Relaxed structures: Fm-3m VN(100) on Cmc21 Mg2PN3(100)

10 cells of VN(100) on 3 of Mg2PN3(100), with [011] along [010]; the film is strained by −2.8% and −3.0% in the plane and +1.9% along its normal. The learned potential PET-MAD placed the film on the substrate, for up to three pairs of terminations. DFT then relaxed up to 6 Å on each side of the interface, with the rest of the substrate held and the rest of the film rigid, and the same atoms of each slab alone.

The interface (48 Mg, 132 N, 24 P and 60 V atoms), relaxed in r2SCAN+rVV10:
264
Lattice="0 5.6369 0 -14.0598 0 0 0 0 44.8" pbc="T T F"
Mg -11.679 1.897 7.219
Mg -6.992 1.897 7.219
Mg -2.306 1.897 7.219
Mg -14.022 3.744 7.22
Mg -9.336 3.744 7.22
Mg -4.649 3.744 7.22
N -9.588 1.73 7.323
N -4.902 1.73 7.323
N -0.215 1.73 7.323
N -11.931 3.909 7.324
N -7.245 3.909 7.324
N -2.558 3.909 7.324
N -12.289 0.615 8.714
N -7.603 0.615 8.714
N -2.916 0.615 8.714
P -13.956 0.933 8.69
P -9.27 0.933 8.69
P -4.583 0.933 8.69
P -11.613 4.706 8.692
P -6.926 4.706 8.692
P -2.24 4.706 8.692
N -9.947 5.025 8.715
N -5.26 5.025 8.715
N -0.573 5.025 8.715
N -9.604 1.713 10.079
N -4.918 1.713 10.079
N -0.231 1.713 10.079
N -11.948 3.925 10.079
N -7.262 3.925 10.079
N -2.575 3.925 10.079
Mg -11.725 1.876 10.308
Mg -7.039 1.876 10.308
Mg -2.352 1.876 10.308
Mg -9.382 3.761 10.306
Mg -4.696 3.761 10.306
Mg -0.009 3.761 10.306
Mg -9.38 0.936 11.981
Mg -4.694 0.936 11.981
Mg -0.007 0.936 11.981
Mg -11.724 4.701 11.981
Mg -7.037 4.701 11.981
Mg -2.35 4.701 11.981
N -11.953 1.11 12.204
N -7.266 1.11 12.204
N -2.58 1.11 12.204
N -9.61 4.527 12.204
N -4.923 4.527 12.204
N -0.237 4.527 12.204
P -11.616 1.905 13.567
P -6.929 1.905 13.567
P -2.243 1.905 13.567
N -9.953 2.199 13.567
N -5.267 2.199 13.567
N -0.58 2.199 13.567
N -12.296 3.438 13.567
N -7.61 3.438 13.567
N -2.923 3.438 13.567
P -13.959 3.732 13.567
P -9.273 3.732 13.567
P -4.586 3.732 13.567
N -11.953 1.11 14.93
N -7.266 1.11 14.93
N -2.58 1.11 14.93
N -9.61 4.527 14.93
N -4.923 4.527 14.93
N -0.237 4.527 14.93
Mg -9.38 0.936 15.152
Mg -4.694 0.936 15.152
Mg -0.007 0.936 15.152
Mg -11.724 4.701 15.152
Mg -7.037 4.701 15.152
Mg -2.35 4.701 15.152
Mg -11.724 1.882 16.831
Mg -7.037 1.882 16.831
Mg -2.35 1.882 16.831
Mg -9.38 3.755 16.831
Mg -4.694 3.755 16.831
Mg -0.007 3.755 16.831
N -9.61 1.709 17.053
N -4.923 1.709 17.053
N -0.237 1.709 17.053
N -11.953 3.928 17.053
N -7.266 3.928 17.053
N -2.58 3.928 17.053
N -12.296 0.62 18.416
N -7.61 0.62 18.416
N -2.923 0.62 18.416
P -13.959 0.913 18.416
P -9.273 0.913 18.416
P -4.586 0.913 18.416
P -11.616 4.724 18.416
P -6.929 4.724 18.416
P -2.243 4.724 18.416
N -9.953 5.017 18.416
N -5.267 5.017 18.416
N -0.58 5.017 18.416
N -9.61 1.709 19.779
N -4.923 1.709 19.779
N -0.237 1.709 19.779
N -11.953 3.928 19.779
N -7.266 3.928 19.779
N -2.58 3.928 19.779
Mg -11.698 1.886 19.997
Mg -7.061 1.878 20.025
Mg -2.367 1.881 20.003
Mg -14.055 3.748 19.985
Mg -9.372 3.756 20.019
Mg -4.727 3.762 20.017
Mg -13.93 0.925 21.63
Mg -2.272 4.731 21.614
Mg -4.761 0.925 21.676
Mg -9.459 0.968 21.748
Mg -11.669 4.686 21.681
N -0.203 4.575 21.849
Mg -7.17 4.687 21.752
N -11.836 1.104 21.92
N -2.665 1.066 21.87
N -5.037 4.522 21.921
N -7.297 1.176 21.982
N -9.539 4.471 21.997
N -0.56 2.209 23.059
N -2.89 3.424 23.108
P -2.189 1.909 23.15
N -12.292 3.457 23.2
P -13.948 3.729 23.194
P -4.533 3.729 23.224
P -11.67 1.914 23.343
N -5.249 2.217 23.324
P -6.925 1.933 23.375
N -9.977 2.143 23.444
P -9.328 3.697 23.438
N -7.629 3.462 23.502
N -2.386 1.131 24.563
N -12.262 1.156 24.618
N -0.257 4.479 24.573
N -4.654 4.576 24.611
Mg -0.238 0.903 24.737
Mg -4.439 0.967 24.737
N -7.214 1.053 24.697
N -9.87 4.52 24.712
Mg -2.42 4.691 24.694
Mg -11.903 4.802 24.791
Mg -6.654 4.754 24.835
Mg -9.208 0.782 24.851
N -8.789 2.732 26.835
N -5.994 2.87 26.847
N -0.386 2.746 26.932
N -3.192 2.862 26.901
N -11.633 2.951 26.862
N -8.813 0.037 27.023
N -0.399 0.099 26.998
V -7.306 1.5 27.044
V -10.095 4.117 26.983
N -11.63 5.591 26.995
N -6.007 5.621 27.022
N -3.21 5.626 27.013
V -12.863 1.507 27.111
V -1.898 1.486 27.137
V -4.593 4.15 27.108
V -13.219 4.226 27.197
V -10.319 1.481 27.265
V -4.624 1.471 27.341
V -7.467 4.171 27.315
V -1.688 4.2 27.295
V -11.646 0.003 28.991
V -0.368 0.035 29.023
V -0.368 2.726 29.011
V -6.026 2.823 29.022
V -3.202 2.833 29.032
V -11.643 2.876 28.961
V -8.835 2.859 28.978
V -8.824 5.613 29.038
V -3.171 0.06 29.063
N -7.435 1.412 29.136
N -10.245 4.244 29.126
V -6.011 5.636 29.071
N -13.001 1.415 29.169
N -10.218 1.43 29.19
N -1.787 1.424 29.187
N -13.062 4.225 29.181
N -7.401 4.228 29.236
N -4.583 4.244 29.155
N -1.783 4.227 29.219
N -4.619 1.425 29.253
N -6.007 0.007 31.229
N -3.192 0.003 31.234
N -0.382 0.063 31.224
N -8.812 2.81 31.186
N -6.019 2.817 31.198
N -0.369 2.805 31.213
N -11.646 2.853 31.194
N -3.191 2.86 31.21
N -11.618 5.617 31.227
N -8.841 5.633 31.224
V -12.958 1.42 31.438
V -10.259 1.437 31.436
V -7.431 1.382 31.425
V -4.583 1.442 31.447
V -1.836 1.453 31.444
V -10.212 4.182 31.435
V -7.416 4.225 31.45
V -4.619 4.227 31.433
V -1.717 4.249 31.433
V -13.103 4.261 31.438
V -11.633 0.012 33.381
V -8.821 0.012 33.381
V -6.009 0.012 33.381
V -3.197 0.012 33.381
V -0.385 0.012 33.381
N -13.039 1.421 33.381
N -10.227 1.421 33.381
N -7.415 1.421 33.381
N -4.603 1.421 33.381
N -1.791 1.421 33.381
V -11.633 2.83 33.381
V -8.821 2.83 33.381
V -6.009 2.83 33.381
V -3.197 2.83 33.381
V -0.385 2.83 33.381
N -13.039 4.24 33.381
N -10.227 4.24 33.381
N -7.415 4.24 33.381
N -4.603 4.24 33.381
N -1.791 4.24 33.381
N -11.633 0.007 35.433
N -8.82 0.007 35.433
N -6.009 0.007 35.433
N -3.197 0.007 35.433
N -0.385 0.007 35.433
N -11.633 2.826 35.433
N -8.82 2.826 35.433
N -6.009 2.826 35.433
N -3.197 2.826 35.433
N -0.385 2.826 35.433
V -13.04 1.416 35.596
V -10.229 1.416 35.596
V -7.417 1.416 35.596
V -4.605 1.416 35.596
V -1.793 1.416 35.596
V -13.04 4.234 35.596
V -10.229 4.234 35.596
V -7.417 4.234 35.596
V -4.605 4.234 35.596
V -1.793 4.234 35.596
V -11.633 0.013 37.398
V -8.821 0.013 37.398
V -6.009 0.013 37.398
V -3.197 0.013 37.398
V -0.385 0.013 37.398
V -11.633 2.831 37.398
V -8.821 2.831 37.398
V -6.009 2.831 37.398
V -3.197 2.831 37.398
V -0.385 2.831 37.398
N -13.036 1.423 37.678
N -10.224 1.423 37.678
N -7.412 1.423 37.678
N -4.6 1.423 37.678
N -1.788 1.423 37.678
N -13.036 4.242 37.678
N -10.224 4.242 37.678
N -7.412 4.242 37.678
N -4.6 4.242 37.678
N -1.788 4.242 37.678

The strained slab of Fm-3m VN(100) alone (60 N and 60 V atoms), relaxed in r2SCAN+rVV10:
120
Lattice="0 5.6369 0 -14.0598 0 0 0 0 24" pbc="T T F"
N -0.323 2.706 6.55
N -0.321 5.521 6.541
N -11.578 2.699 6.551
N -8.761 2.689 6.574
N -5.943 2.689 6.574
N -3.126 2.698 6.557
N -11.571 5.518 6.557
N -8.761 5.51 6.583
N -5.945 5.508 6.582
N -3.133 5.516 6.56
V -12.988 1.295 6.857
V -10.177 1.292 6.868
V -7.351 1.274 6.879
V -4.529 1.288 6.87
V -1.716 1.29 6.859
V -12.976 4.118 6.855
V -10.178 4.095 6.87
V -7.353 4.09 6.879
V -4.53 4.093 6.872
V -1.725 4.121 6.854
V -11.561 2.693 8.671
V -8.751 2.72 8.685
V -5.953 2.715 8.684
V -3.145 2.687 8.672
V -0.321 2.657 8.67
V -11.559 5.499 8.673
V -8.752 5.5 8.684
V -5.951 5.516 8.683
V -3.145 5.524 8.678
V -0.323 5.528 8.666
N -12.957 1.276 8.823
N -10.15 1.285 8.832
N -7.357 1.293 8.848
N -4.557 1.291 8.841
N -1.738 1.282 8.828
N -12.986 4.096 8.812
N -10.166 4.103 8.845
N -4.535 4.109 8.843
N -1.726 4.099 8.808
N -7.346 4.112 8.858
N -11.579 2.686 10.858
N -8.757 2.702 10.873
N -5.952 2.7 10.873
N -3.124 2.695 10.857
N -0.318 2.69 10.851
N -11.574 5.51 10.859
N -8.769 5.509 10.87
N -5.933 5.521 10.873
N -3.129 5.516 10.863
N -0.325 5.508 10.85
V -12.981 1.266 11.11
V -10.159 1.286 11.105
V -7.363 1.272 11.103
V -4.536 1.305 11.105
V -1.721 1.281 11.111
V -12.98 4.1 11.109
V -10.188 4.089 11.108
V -7.343 4.132 11.107
V -4.528 4.095 11.106
V -1.723 4.094 11.108
N -12.976 1.291 13.045
N -10.164 1.291 13.045
N -7.352 1.291 13.045
N -4.54 1.291 13.045
N -1.728 1.291 13.045
V -11.57 2.7 13.045
V -8.758 2.7 13.045
V -5.946 2.7 13.045
V -3.134 2.7 13.045
V -0.322 2.7 13.045
N -12.976 4.109 13.045
N -10.164 4.109 13.045
N -7.352 4.109 13.045
N -4.54 4.109 13.045
N -1.728 4.109 13.045
V -11.57 5.519 13.045
V -8.758 5.519 13.045
V -5.946 5.519 13.045
V -3.134 5.519 13.045
V -0.322 5.519 13.045
N -11.569 2.696 15.097
N -8.757 2.696 15.097
N -5.945 2.696 15.097
N -3.133 2.696 15.097
N -0.321 2.696 15.097
N -11.569 5.514 15.097
N -8.757 5.514 15.097
N -5.945 5.514 15.097
N -3.133 5.514 15.097
N -0.321 5.514 15.097
V -12.977 1.286 15.26
V -10.165 1.286 15.26
V -7.353 1.286 15.26
V -4.541 1.286 15.26
V -1.729 1.286 15.26
V -12.977 4.104 15.26
V -10.165 4.104 15.26
V -7.353 4.104 15.26
V -4.541 4.104 15.26
V -1.729 4.104 15.26
V -11.569 2.701 17.062
V -8.757 2.701 17.062
V -5.945 2.701 17.062
V -3.133 2.701 17.062
V -0.321 2.701 17.062
V -11.569 5.519 17.062
V -8.757 5.519 17.062
V -5.945 5.519 17.062
V -3.133 5.519 17.062
V -0.321 5.519 17.062
N -12.972 1.293 17.342
N -10.16 1.293 17.342
N -7.348 1.293 17.342
N -4.536 1.293 17.342
N -1.724 1.293 17.342
N -12.972 4.112 17.342
N -10.16 4.112 17.342
N -7.348 4.112 17.342
N -4.536 4.112 17.342
N -1.724 4.112 17.342
